Relaxed crystal structures

ScPt2Al (P63/mmc), relaxed in PBEsol:
{"group": "P6_3/mmc", "cell": {"a": 4.227, "c": 8.641}, "sites": [["Sc", "2c", "1/3", "2/3", 0.25], ["Pt", "4f", "1/3", "2/3", 0.5893], ["Al", "2a", 0, 0, 0]]}

ScPt2Al (Pmma), relaxed in r2SCAN:
{"group": "Pmma", "cell": {"a": 9.228, "b": 5.819, "c": 4.73}, "sites": [["Sc", "2a", 0, 0, 0], ["Sc", "2f", 0.25, 0.5, 0.4159], ["Pt", "4h", 0, 0.2489, 0.5], ["Pt", "4k", 0.25, 0.2523, 0.9125], ["Al", "2b", 0, 0.5, 0], ["Al", "2e", 0.25, 0, 0.4349]]}
